Relaxed point defects in SbBiNb2O8 (P21)

Each is one defect in a periodic cell, named by the atoms that it adds and removes. Nearby atoms may have rearranged, and its site needn't be the most stable one. Unless it was free, the lattice is the bulk crystal's, which may come from another functional.

One interstitial Nb atom (Bi8Nb17O64Sb8, charge +4, atomic moments summing to 0.9 μB), loosely relaxed in r2SCAN:
97
Lattice="-0.1047 0 11.2673 -9.913 0 -5.5935 0 -11.8076 0" pbc="T T T"
Sb -9.625 -6.005 -5.429
O -8.258 -4.769 -4.581
O -9.058 -7.007 -3.671
Nb -9.909 -8.864 -3.426
O -8.507 -2.24 -3.212
Bi -7.482 -0.101 -2.913
Bi -7.546 -5.801 -2.633
O -6.415 -8.093 -2.286
Nb -9.936 -2.97 -2.2
Nb -4.981 -2.883 -2.211
O -8.824 -9.492 -2.011
O -5.881 -1.097 -1.867
O -9.169 -4.706 -1.677
O -4.185 -4.639 -1.717
O -6.658 -10.615 -0.983
O -1.581 -3.64 -0.872
O -8.334 -7.013 -0.776
O -6.482 -3.564 -0.808
O -3.213 -6.909 -0.747
Nb -7.482 -8.863 -0.603
Nb -2.439 -8.753 -0.549
O -8.991 -2.183 -0.388
O -4.023 -2.238 -0.412
Sb -0.282 -11.766 -0.11
Sb -5.276 0.001 -0.117
Sb -4.708 -5.899 0.107
Sb -9.675 -5.876 0.177
O -6.053 -8.17 0.445
O -0.942 -8.169 0.434
Nb -7.505 -2.929 0.571
Nb -2.564 -2.907 0.571
O -3.597 -9.365 0.728
O -6.646 -1.091 0.846
O -1.691 -1.085 0.802
O -8.511 -9.558 0.872
O -3.407 -4.667 1.047
O -8.315 -4.701 1.074
O -5.785 -10.621 1.731
O -0.815 -10.607 1.743
O -9.052 -7.008 1.937
O -4.231 -6.951 1.929
O -1.183 -3.556 2.05
Nb -5.124 -8.79 2.135
O -6.137 -3.536 2.08
Nb -9.671 -8.869 2.26
O -8.52 -2.187 2.414
O -3.564 -2.183 2.383
Bi -2.445 -11.791 2.632
Bi -7.343 -11.781 2.712
Bi -2.636 -5.827 2.9
Bi -7.578 -5.78 3.022
O -1.448 -8.101 3.2
O -6.489 -8.165 3.293
O -3.888 -9.506 3.442
Nb -4.967 -2.94 3.412
Nb -9.858 -2.854 3.51
O -8.834 -9.642 3.699
O -0.854 -1.067 3.69
O -5.814 -1.095 3.759
O -9.254 -4.716 3.887
O -4.181 -4.681 3.957
O -1.675 -10.637 4.619
O -6.598 -10.628 4.691
Nb -2.532 -8.895 4.694
O -8.331 -7.039 4.842
O -3.333 -6.982 4.798
O -6.507 -3.547 4.818
O -1.483 -3.458 4.848
Nb -7.454 -8.889 5.075
O -9.095 -2.336 5.295
O -4.072 -2.258 5.252
Sb -0.297 -0.14 5.41
Sb -5.285 -0.154 5.527
Sb -4.632 -5.815 5.784
O -1.138 -8.122 6.123
O -6.026 -8.132 6.152
Nb -7.545 -3.007 6.236
Nb -2.558 -2.871 6.226
O -3.716 -9.525 6.293
O -8.534 -9.444 6.484
O -6.772 -1.115 6.472
O -1.726 -1.017 6.491
O -3.274 -4.685 6.725
O -5.941 -10.68 7.531
Nb -2.577 -8.361 7.459
O -3.971 -7.037 7.534
O -1.2 -10.21 7.554
O -6.229 -3.582 7.715
Nb -5.364 -8.937 7.796
O -1.261 -3.46 7.795
O -3.685 -2.186 8.014
Bi -2.502 -11.782 8.432
Bi -2.376 -5.253 8.838
O -3.715 -9.333 8.937
O -1.321 -7.957 8.951
O -0.878 -1.035 9.376
O -1.784 -10.601 10.311

One interstitial Bi atom (Bi9Nb16O64Sb8, charge +5), loosely relaxed in r2SCAN:
97
Lattice="-0.1047 0 11.2673 -9.913 0 -5.5935 0 -11.8076 0" pbc="T T T"
Sb -9.693 -6.19 -5.327
O -9.037 -7.051 -3.647
O -6.182 -3.598 -3.485
O -8.576 -2.225 -3.287
Bi -7.329 -11.778 -2.96
Bi -7.389 -5.904 -2.73
O -6.351 -8.2 -2.472
Nb -4.953 -2.923 -2.185
O -8.8 -9.437 -2.014
O -5.874 -1.112 -1.863
O -9.054 -4.697 -1.767
O -4.156 -4.627 -1.689
O -6.543 -10.602 -1.075
O -8.069 -6.944 -0.85
O -6.461 -3.564 -0.793
O -1.499 -3.364 -0.681
Nb -7.376 -8.876 -0.639
Nb -2.477 -8.807 -0.598
O -3.29 -6.951 -0.642
O -9 -2.241 -0.416
O -4.114 -2.266 -0.319
Sb -5.22 -0.039 -0.163
Sb -0.306 -11.785 -0.102
Sb -9.475 -5.825 -0.051
Sb -4.805 -5.989 0.259
O -5.872 -8.141 0.371
O -0.883 -8.122 0.376
Nb -7.493 -2.878 0.54
O -8.43 -9.396 0.801
O -3.48 -9.393 0.789
Nb -2.683 -2.82 0.764
O -6.659 -1.052 0.81
O -1.765 -1.035 0.828
O -8.292 -4.672 1.026
O -3.311 -4.738 0.961
O -5.781 -10.595 1.703
O -0.845 -10.616 1.737
O -9.147 -6.998 1.829
O -4.233 -6.928 2.023
O -6.162 -3.488 2.114
Nb -9.878 -8.916 2.226
Nb -0.07 -8.9 2.214
Nb -5.13 -8.803 2.162
O -1.27 -3.576 2.17
O -8.59 -2.153 2.337
O -3.607 -2.156 2.48
Bi -7.416 -11.678 2.628
Bi -2.46 -11.778 2.706
Bi -2.589 -5.809 2.931
Bi -7.755 -5.845 2.976
O -6.498 -8.157 3.248
O -1.466 -8.107 3.227
Nb -0.036 -2.921 3.422
O -3.868 -9.453 3.488
Nb -5.096 -2.913 3.47
Nb -9.879 -2.801 3.494
O -8.8 -9.608 3.591
O -5.958 -1.071 3.75
O -0.866 -1.084 3.703
O -9.398 -4.7 3.781
O -4.214 -4.641 3.887
O -1.644 -10.677 4.607
O -6.525 -10.64 4.616
O -8.438 -7.085 4.822
Nb -2.556 -9.013 4.86
O -1.555 -3.449 4.936
O -3.241 -6.881 4.962
O -6.337 -3.492 4.989
Nb -7.512 -8.887 5.095
O -8.984 -2.347 5.178
O -4.086 -1.545 5.353
Sb -5.509 -0.221 5.538
Sb -0.241 -0.098 5.472
Sb -4.871 -5.794 5.607
O -6.048 -8.255 6.045
O -1.121 -8.243 6.034
O -3.591 -9.513 6.313
Nb -7.624 -3.087 6.329
Nb -2.55 -2.882 6.391
O -8.544 -9.534 6.481
O -3.656 -4.522 6.518
O -6.857 -1.164 6.493
O -1.629 -1.079 6.503
O -8.362 -4.857 6.594
Bi -2.115 -6.621 7.017
O -5.575 -10.892 7.23
O -0.759 -10.616 7.34
O -4.215 -7.055 7.436
Nb -5.008 -8.836 7.747
O -1.409 -3.556 7.82
O -3.695 -2.102 8.071
Bi -2.421 -11.671 8.31
O -1.433 -8.032 8.759
O -3.825 -9.4 9.13
O -0.92 -1.038 9.374
Bi -2.221 -5.196 9.689
O -1.686 -10.56 10.236

One interstitial Bi atom (Bi9Nb16O64Sb8, charge +3), loosely relaxed in r2SCAN:
97
Lattice="-0.1047 0 11.2673 -9.913 0 -5.5935 0 -11.8076 0" pbc="T T T"
Sb -9.611 -6.038 -5.342
O -8.219 -4.765 -4.629
O -9.036 -6.995 -3.652
O -8.555 -2.214 -3.297
Bi -7.346 -11.734 -2.966
Bi -7.382 -5.839 -2.721
O -6.363 -8.078 -2.394
Nb -9.917 -2.921 -2.18
Nb -4.929 -2.883 -2.232
O -8.786 -9.396 -2.05
O -3.774 -9.402 -2.091
O -5.82 -1.061 -1.897
O -9.032 -4.687 -1.758
O -4.137 -4.594 -1.705
O -6.595 -10.593 -1.038
O -8.093 -6.913 -0.823
O -6.449 -3.533 -0.823
O -3.311 -6.96 -0.678
Nb -7.415 -8.839 -0.643
Nb -2.486 -8.803 -0.585
O -1.44 -3.387 -0.641
O -8.969 -2.206 -0.431
O -4.051 -2.244 -0.375
Sb -5.243 -0.008 -0.16
Sb -0.307 -11.77 -0.108
Sb -9.516 -5.801 -0.049
Sb -4.791 -5.991 0.237
O -5.899 -8.143 0.388
O -0.93 -8.12 0.39
Nb -7.457 -2.883 0.548
O -8.467 -9.368 0.792
O -3.498 -9.405 0.804
Nb -2.679 -2.821 0.765
O -6.653 -1.05 0.804
O -1.73 -1.042 0.837
O -3.304 -4.741 0.949
O -8.333 -4.654 1.022
O -5.809 -10.595 1.736
O -0.837 -10.608 1.76
O -9.198 -6.981 1.865
O -4.22 -6.948 1.99
O -6.183 -3.488 2.091
Nb -9.902 -8.927 2.216
Nb -5.143 -8.807 2.16
Nb -0.086 -8.846 2.183
O -1.255 -3.578 2.177
O -8.613 -2.149 2.316
O -3.616 -2.163 2.414
Bi -2.459 -11.768 2.693
Bi -7.391 -11.732 2.714
Bi -2.609 -5.825 2.937
Bi -7.736 -5.85 2.967
O -1.483 -8.133 3.244
O -6.496 -8.138 3.256
O -3.898 -9.458 3.511
Nb -5.064 -2.939 3.496
Nb -9.905 -2.82 3.458
O -8.831 -9.562 3.592
O -0.907 -1.119 3.712
O -4.26 -4.733 3.839
O -5.876 -1.087 3.759
O -9.315 -4.684 3.876
O -1.708 -10.728 4.639
O -6.666 -10.64 4.639
O -8.412 -7.039 4.825
Nb -2.586 -9.035 4.896
O -6.417 -3.541 4.906
O -3.269 -6.937 4.956
O -1.383 -3.608 4.958
Nb -7.513 -8.883 5.103
O -8.972 -2.291 5.174
O -3.957 -2.256 5.169
Sb -0.255 -0.143 5.473
Sb -5.307 -0.025 5.53
Sb -4.885 -5.873 5.667
O -1.118 -8.277 6.013
O -6.067 -8.183 6.052
Nb -2.578 -2.968 6.24
Nb -7.564 -2.947 6.274
O -3.609 -9.434 6.385
O -8.592 -9.492 6.472
O -3.524 -4.69 6.534
O -6.712 -1.095 6.478
O -1.634 -1.15 6.494
Bi -2.15 -6.659 7.035
O -0.769 -10.658 7.352
O -5.833 -10.615 7.374
O -4.262 -7.009 7.439
O -6.232 -3.575 7.742
Nb -5.078 -8.83 7.827
O -1.396 -3.635 7.925
O -3.666 -2.135 7.981
Bi -2.422 -11.725 8.288
O -1.477 -8.105 8.763
O -0.925 -1.047 9.38
Bi -2.201 -5.147 9.637
O -1.727 -10.583 10.246

One interstitial Bi atom (Bi9Nb16O64Sb8, charge +6, atomic moments summing to 0.8 μB), loosely relaxed in r2SCAN:
97
Lattice="-0.1047 0 11.2673 -9.913 0 -5.5935 0 -11.8076 0" pbc="T T T"
Sb -9.669 -6.211 -5.354
O -8.288 -4.859 -4.672
O -9.041 -7.047 -3.657
O -8.574 -2.254 -3.271
Bi -7.331 -11.793 -2.955
Bi -7.408 -5.906 -2.711
O -6.355 -8.19 -2.473
Nb -4.959 -2.929 -2.183
O -8.796 -9.441 -2.022
O -5.876 -1.123 -1.859
O -9.108 -4.733 -1.722
O -4.133 -4.63 -1.687
O -6.535 -10.608 -1.082
O -8.096 -6.96 -0.849
O -6.472 -3.588 -0.795
O -3.283 -6.94 -0.673
O -1.488 -3.36 -0.67
Nb -7.366 -8.889 -0.642
Nb -2.483 -8.797 -0.618
O -8.996 -2.236 -0.415
O -4.12 -2.275 -0.316
Sb -5.211 -0.041 -0.163
Sb -0.31 -11.773 -0.097
Sb -9.452 -5.845 0.005
Sb -4.794 -5.983 0.24
O -5.878 -8.129 0.362
O -0.878 -8.07 0.36
Nb -7.487 -2.867 0.537
O -8.439 -9.393 0.791
O -3.473 -9.373 0.779
Nb -2.69 -2.816 0.77
O -6.652 -1.051 0.81
O -1.77 -1.029 0.825
O -3.304 -4.739 0.955
O -8.308 -4.656 1.053
O -5.777 -10.588 1.695
O -0.856 -10.6 1.72
O -9.127 -6.983 1.818
O -4.234 -6.921 2.006
O -6.161 -3.492 2.111
Nb -9.877 -8.921 2.214
Nb -0.065 -8.894 2.218
Nb -5.129 -8.795 2.155
O -1.278 -3.581 2.18
O -8.591 -2.156 2.339
O -3.608 -2.153 2.481
Bi -7.41 -11.68 2.626
Bi -2.463 -11.77 2.701
Bi -2.591 -5.807 2.921
Bi -7.737 -5.827 2.993
O -6.493 -8.148 3.246
O -1.459 -8.098 3.223
Nb -0.049 -2.927 3.432
O -3.865 -9.437 3.486
Nb -5.096 -2.917 3.469
Nb -9.878 -2.787 3.505
O -8.797 -9.603 3.577
O -0.879 -1.092 3.707
O -9.415 -4.717 3.802
O -5.958 -1.079 3.753
O -4.215 -4.643 3.894
O -1.638 -10.67 4.6
O -6.518 -10.649 4.616
O -8.422 -7.091 4.806
Nb -2.555 -9.006 4.855
O -3.241 -6.878 4.968
O -6.348 -3.506 4.985
O -1.546 -3.469 4.961
Nb -7.499 -8.904 5.085
O -8.98 -2.349 5.181
O -4.093 -1.576 5.36
Sb -5.509 -0.237 5.54
Sb -0.251 -0.105 5.471
Sb -4.874 -5.794 5.601
O -6.042 -8.262 6.044
O -1.109 -8.193 6.017
O -3.57 -9.494 6.323
Nb -7.62 -3.094 6.333
Nb -2.553 -2.888 6.403
O -8.554 -9.524 6.464
O -3.641 -4.549 6.531
O -6.859 -1.174 6.499
O -1.638 -1.083 6.51
Bi -2.143 -6.609 7.025
O -5.567 -10.901 7.227
O -0.775 -10.603 7.327
O -4.216 -7.055 7.437
Nb -5.02 -8.846 7.743
O -6.283 -3.617 7.778
O -1.42 -3.567 7.845
O -3.701 -2.11 8.076
Bi -2.425 -11.671 8.312
O -1.428 -8.013 8.74
O -3.826 -9.393 9.127
O -0.916 -1.032 9.373
Bi -2.195 -5.179 9.693
O -1.67 -10.539 10.226

One interstitial Bi atom (Bi9Nb16O64Sb8, charge +4, atomic moments summing to 0.8 μB), loosely relaxed in r2SCAN:
97
Lattice="-0.1047 0 11.2673 -9.913 0 -5.5935 0 -11.8076 0" pbc="T T T"
Sb -9.616 -6.052 -5.359
O -8.235 -4.773 -4.623
O -9.042 -6.997 -3.662
O -8.556 -2.256 -3.273
Bi -7.349 -11.747 -2.96
Bi -7.405 -5.842 -2.719
O -6.363 -8.074 -2.394
Nb -9.93 -2.93 -2.165
Nb -4.931 -2.889 -2.231
O -8.782 -9.401 -2.062
O -3.769 -9.386 -2.098
O -5.816 -1.065 -1.896
O -9.084 -4.734 -1.712
O -4.125 -4.593 -1.702
O -6.594 -10.602 -1.038
O -8.126 -6.931 -0.825
O -6.464 -3.542 -0.827
Nb -7.409 -8.855 -0.654
O -3.304 -6.95 -0.695
Nb -2.482 -8.791 -0.593
O -1.437 -3.39 -0.633
O -8.972 -2.203 -0.422
O -4.059 -2.247 -0.37
Sb -5.228 -0.007 -0.163
Sb -0.309 -11.761 -0.106
Sb -9.476 -5.81 0.012
Sb -4.786 -5.983 0.223
O -5.908 -8.141 0.38
O -0.92 -8.096 0.377
Nb -7.448 -2.861 0.546
O -8.485 -9.356 0.78
O -3.488 -9.392 0.796
Nb -2.684 -2.817 0.767
O -6.64 -1.047 0.806
O -1.734 -1.039 0.835
O -3.303 -4.741 0.946
O -8.343 -4.631 1.053
O -5.801 -10.592 1.728
O -0.845 -10.603 1.75
O -9.184 -6.949 1.839
O -4.22 -6.946 1.974
Nb -5.144 -8.8 2.15
O -6.183 -3.497 2.088
Nb -9.903 -8.932 2.198
Nb -0.087 -8.845 2.179
O -1.271 -3.582 2.2
O -8.606 -2.144 2.325
O -3.622 -2.164 2.416
Bi -2.465 -11.765 2.689
Bi -7.382 -11.729 2.715
Bi -2.614 -5.823 2.924
Bi -7.716 -5.83 2.994
O -1.484 -8.128 3.236
O -6.488 -8.131 3.254
O -3.896 -9.457 3.506
Nb -5.069 -2.942 3.492
Nb -9.897 -2.808 3.472
O -8.832 -9.541 3.577
O -0.931 -1.144 3.73
O -4.274 -4.747 3.844
O -5.874 -1.094 3.767
O -9.319 -4.69 3.887
O -1.696 -10.722 4.628
O -6.659 -10.639 4.639
O -8.411 -7.041 4.813
Nb -2.59 -9.036 4.88
O -6.426 -3.553 4.902
O -3.278 -6.938 4.956
O -1.354 -3.682 5.013
Nb -7.504 -8.884 5.101
O -8.973 -2.292 5.183
O -3.939 -2.291 5.172
Sb -0.259 -0.149 5.471
Sb -5.312 -0.031 5.538
Sb -4.886 -5.867 5.655
O -1.11 -8.22 5.984
O -6.065 -8.168 6.055
Nb -7.561 -2.958 6.278
Nb -2.566 -2.969 6.26
O -3.598 -9.426 6.383
O -8.594 -9.487 6.459
O -3.511 -4.708 6.549
O -1.633 -1.152 6.499
O -6.718 -1.104 6.484
Bi -2.166 -6.646 7.018
O -0.788 -10.639 7.339
O -5.839 -10.615 7.373
O -4.244 -7.004 7.437
O -6.225 -3.589 7.736
Nb -5.082 -8.837 7.823
O -1.393 -3.638 7.941
O -3.663 -2.144 7.985
Bi -2.428 -11.728 8.293
O -1.474 -8.056 8.727
O -0.926 -1.043 9.381
Bi -2.19 -5.142 9.633
O -1.714 -10.563 10.23

One interstitial Bi atom (Bi9Nb16O64Sb8, charge +2, atomic moments summing to 0.9 μB), loosely relaxed in r2SCAN:
97
Lattice="-0.1047 0 11.2673 -9.913 0 -5.5935 0 -11.8076 0" pbc="T T T"
Sb -9.527 -5.982 -5.305
O -8.955 -7.013 -3.65
O -8.559 -2.201 -3.303
Bi -7.316 -11.731 -2.941
Bi -7.322 -5.805 -2.697
O -6.291 -8.083 -2.356
Nb -9.905 -2.898 -2.182
Nb -4.877 -2.937 -2.21
O -8.747 -9.392 -2.066
O -5.795 -1.064 -1.897
O -9.024 -4.683 -1.788
O -4.144 -4.649 -1.744
O -6.58 -10.603 -1.012
O -8.054 -6.914 -0.82
O -6.458 -3.538 -0.817
O -3.511 -7.098 -0.696
O -1.492 -3.331 -0.712
Nb -7.403 -8.851 -0.624
Nb -2.497 -8.869 -0.564
O -8.975 -2.218 -0.437
O -4.087 -2.249 -0.354
Sb -5.238 -0.067 -0.158
Sb -9.522 -5.831 -0.088
Sb -0.282 -0.003 -0.105
Sb -4.899 -6.098 0.323
O -5.905 -8.119 0.444
O -1.028 -8.087 0.433
Nb -7.477 -2.899 0.551
Nb -2.645 -2.823 0.74
O -3.537 -9.489 0.805
O -8.509 -9.34 0.766
O -6.676 -1.061 0.815
O -1.742 -1.021 0.828
O -3.264 -4.8 0.863
O -8.359 -4.666 1.008
O -5.869 -10.595 1.765
O -0.825 -10.594 1.767
O -9.209 -6.965 1.861
O -4.197 -6.984 2.01
O -6.2 -3.509 2.09
Nb -9.965 -8.875 2.231
Nb -5.121 -8.876 2.218
Nb -0.058 -8.831 2.181
O -1.26 -3.543 2.158
O -8.617 -2.18 2.338
O -3.636 -2.144 2.394
Bi -7.44 -11.765 2.723
Bi -2.452 -11.714 2.707
Bi -2.584 -5.843 2.927
Bi -7.741 -5.84 2.955
O -6.456 -8.125 3.296
O -1.436 -8.09 3.252
Nb -9.968 -2.875 3.426
O -8.812 -9.538 3.541
O -3.853 -9.513 3.497
Nb -5.052 -2.918 3.459
O -0.896 -1.093 3.714
O -4.251 -4.72 3.794
O -5.897 -1.084 3.756
O -9.312 -4.703 3.912
O -1.669 -10.661 4.607
O -6.688 -10.643 4.645
O -8.404 -7.027 4.814
O -3.312 -6.955 4.839
Nb -2.559 -8.939 4.948
O -1.402 -3.598 4.927
O -6.394 -3.544 4.903
Nb -7.52 -8.874 5.079
O -3.967 -2.238 5.149
O -8.973 -2.323 5.186
Sb -5.308 -11.805 5.527
Sb -0.277 -0.075 5.468
Sb -4.877 -5.887 5.58
O -6.106 -8.195 6.085
O -1.169 -8.232 6.084
Nb -2.576 -2.927 6.212
O -3.652 -9.484 6.332
Nb -7.535 -2.915 6.25
O -8.657 -9.474 6.413
O -3.553 -4.669 6.472
O -6.701 -1.077 6.479
O -1.67 -1.1 6.458
O -8.224 -4.765 6.664
Bi -2.146 -6.37 7.17
O -5.831 -10.605 7.378
O -0.807 -10.625 7.352
O -4.224 -7.015 7.365
Nb -5.038 -8.813 7.816
O -1.319 -3.633 7.798
O -6.223 -3.537 7.764
O -3.622 -2.159 7.99
Bi -2.43 -11.729 8.299
O -1.465 -8.066 8.852
O -3.821 -9.466 9.125
O -0.892 -1.042 9.364
Bi -2.274 -5.387 9.955
O -1.695 -10.599 10.257

One interstitial Sb atom (Bi8Nb16O64Sb9, charge +5), loosely relaxed in r2SCAN:
97
Lattice="-0.1047 0 11.2673 -9.913 0 -5.5935 0 -11.8076 0" pbc="T T T"
O -8.266 -4.751 -4.566
O -9.041 -7.014 -3.68
Nb -9.854 -8.894 -3.478
O -8.508 -2.228 -3.207
Bi -7.453 -0.104 -2.93
Bi -7.567 -5.776 -2.63
O -6.433 -8.063 -2.277
Nb -9.941 -2.959 -2.202
Nb -4.985 -2.897 -2.202
O -8.812 -9.517 -2.026
O -5.862 -1.087 -1.867
O -9.194 -4.708 -1.657
O -4.199 -4.662 -1.714
O -6.647 -10.595 -0.973
O -1.708 -10.604 -0.938
O -1.572 -3.646 -0.874
O -8.369 -7.025 -0.768
O -6.477 -3.553 -0.801
O -3.219 -6.926 -0.731
Nb -7.507 -8.862 -0.636
Nb -2.443 -8.765 -0.495
O -8.999 -2.187 -0.383
O -4.017 -2.23 -0.411
Sb -0.288 -11.773 -0.123
Sb -5.274 -0.005 -0.114
Sb -4.714 -5.891 0.096
Sb -9.689 -5.852 0.176
O -6.075 -8.169 0.446
O -0.925 -8.17 0.43
Nb -7.513 -2.922 0.577
Nb -2.555 -2.919 0.551
O -8.562 -9.572 0.839
O -3.591 -9.377 0.78
O -1.685 -1.091 0.807
O -6.649 -1.087 0.853
O -3.422 -4.661 1.044
O -8.304 -4.701 1.082
O -5.802 -10.605 1.741
O -0.822 -10.598 1.746
O -4.239 -6.951 1.93
O -9.005 -7.006 1.958
Nb -5.166 -8.766 2.095
O -1.189 -3.561 2.055
O -6.145 -3.54 2.097
Nb -9.61 -8.816 2.237
O -8.525 -2.184 2.418
O -3.56 -2.189 2.388
Bi -2.459 -0.019 2.618
Bi -7.345 -11.8 2.72
Bi -2.644 -5.789 2.885
Bi -7.542 -5.71 3.038
O -1.402 -8.092 3.219
O -6.482 -8.167 3.305
Nb -4.959 -2.948 3.422
O -3.896 -9.523 3.454
Nb -9.872 -2.866 3.506
O -8.834 -9.623 3.689
O -0.867 -1.071 3.695
O -5.805 -1.091 3.762
O -9.236 -4.707 3.897
O -4.181 -4.684 3.97
O -1.676 -10.619 4.603
Nb -2.532 -8.884 4.57
O -6.585 -10.611 4.698
O -8.325 -7.038 4.837
O -3.324 -6.998 4.755
O -6.529 -3.565 4.806
O -1.496 -3.451 4.845
Nb -7.44 -8.884 5.056
O -9.093 -2.313 5.293
O -4.096 -2.261 5.273
Sb -0.322 -0.141 5.412
Sb -5.255 -0.158 5.515
Sb -9.719 -6 5.834
Sb -4.586 -5.885 5.82
O -6.052 -8.088 6.158
O -1.224 -8.087 6.165
Nb -7.55 -2.995 6.224
Nb -2.566 -2.889 6.232
O -3.67 -9.44 6.261
O -8.521 -9.468 6.481
O -6.749 -1.104 6.471
O -1.752 -1.015 6.495
O -3.252 -4.711 6.734
O -5.911 -10.621 7.542
Sb -2.52 -8.547 7.533
O -3.906 -7.123 7.541
O -1.247 -10.175 7.619
O -6.229 -3.564 7.716
Nb -5.381 -8.866 7.78
O -1.249 -3.467 7.783
O -3.669 -2.198 8.033
Bi -2.529 -0.046 8.442
Bi -2.4 -5.319 8.825
O -3.705 -9.317 8.944
O -1.35 -7.9 8.931
O -0.89 -1.043 9.381

One interstitial Sb atom (Bi8Nb16O64Sb9, charge +3), loosely relaxed in r2SCAN:
97
Lattice="-0.1047 0 11.2673 -9.913 0 -5.5935 0 -11.8076 0" pbc="T T T"
Sb -9.666 -6.045 -5.376
O -8.407 -9.475 -4.718
O -8.266 -4.764 -4.601
O -9.105 -6.996 -3.635
O -8.517 -2.213 -3.236
Bi -7.357 -11.764 -3.017
Bi -7.515 -5.832 -2.644
O -6.491 -8.118 -2.397
Nb -9.919 -2.965 -2.203
Nb -4.971 -2.861 -2.228
O -8.866 -9.444 -1.995
O -3.872 -9.339 -2.003
O -5.864 -1.074 -1.905
O -9.145 -4.719 -1.704
O -4.214 -4.582 -1.634
O -6.61 -10.601 -1.067
O -8.214 -6.984 -0.764
O -6.519 -3.534 -0.848
O -1.539 -3.497 -0.783
O -3.182 -6.919 -0.687
Nb -7.448 -8.87 -0.636
Nb -2.497 -8.805 -0.554
O -9.059 -2.265 -0.365
O -4.083 -2.225 -0.358
Sb -5.261 -0.027 -0.167
Sb -0.321 -11.79 -0.141
Sb -9.627 -5.915 0.143
Sb -4.696 -5.944 0.174
O -5.929 -8.202 0.389
O -0.881 -8.194 0.356
Nb -7.509 -2.932 0.558
Nb -2.632 -2.891 0.646
O -6.686 -1.07 0.781
O -1.722 -1.081 0.813
O -8.368 -9.543 0.861
O -3.463 -9.372 0.891
O -8.314 -4.717 1.065
O -3.384 -4.694 1.081
O -5.744 -10.626 1.75
O -0.832 -10.627 1.76
O -9.121 -7.06 1.933
O -4.228 -6.952 2.004
Nb -0.026 -8.898 2.134
Nb -5.146 -8.791 2.134
O -1.2 -3.569 2.074
O -6.148 -3.516 2.058
Nb -9.771 -9.024 2.197
O -8.537 -2.165 2.389
O -3.577 -2.189 2.415
Bi -2.476 -0.053 2.641
Bi -7.368 -11.743 2.683
Bi -7.674 -5.849 3.014
Bi -2.644 -5.782 2.999
O -6.526 -8.184 3.25
O -1.509 -8.167 3.24
Nb -5.034 -2.939 3.441
Nb -9.857 -2.832 3.5
O -3.985 -9.454 3.629
O -8.851 -9.605 3.681
O -5.844 -1.09 3.726
O -0.915 -1.136 3.686
O -9.313 -4.707 3.857
O -4.246 -4.692 3.951
O -1.77 -10.751 4.661
O -6.679 -10.669 4.655
Nb -2.504 -9.007 4.722
O -1.546 -3.592 4.827
O -6.525 -3.527 4.826
O -8.364 -7.045 4.878
O -3.256 -6.921 5.02
Nb -7.458 -8.889 5.107
O -4.081 -2.247 5.237
O -9.067 -2.292 5.26
Sb -0.263 -0.17 5.44
Sb -5.284 -0.075 5.489
Sb -4.802 -5.817 5.84
O -5.964 -8.26 6.019
O -0.962 -8.305 5.965
Nb -2.596 -2.939 6.192
Nb -7.566 -2.99 6.262
O -6.708 -1.11 6.447
O -1.689 -1.137 6.44
O -3.323 -9.08 6.588
O -3.466 -4.642 6.783
Sb -2.354 -7.358 7.139
O -0.695 -10.736 7.35
O -5.767 -10.641 7.383
O -4.394 -6.959 7.608
O -6.213 -3.573 7.697
O -1.298 -3.497 7.811
Nb -5.17 -8.84 7.88
O -3.659 -2.129 8.047
Bi -2.412 -11.723 8.278
O -1.487 -8.348 8.727
Bi -2.335 -5.085 9.052
O -0.927 -1.057 9.367
O -1.812 -10.633 10.273
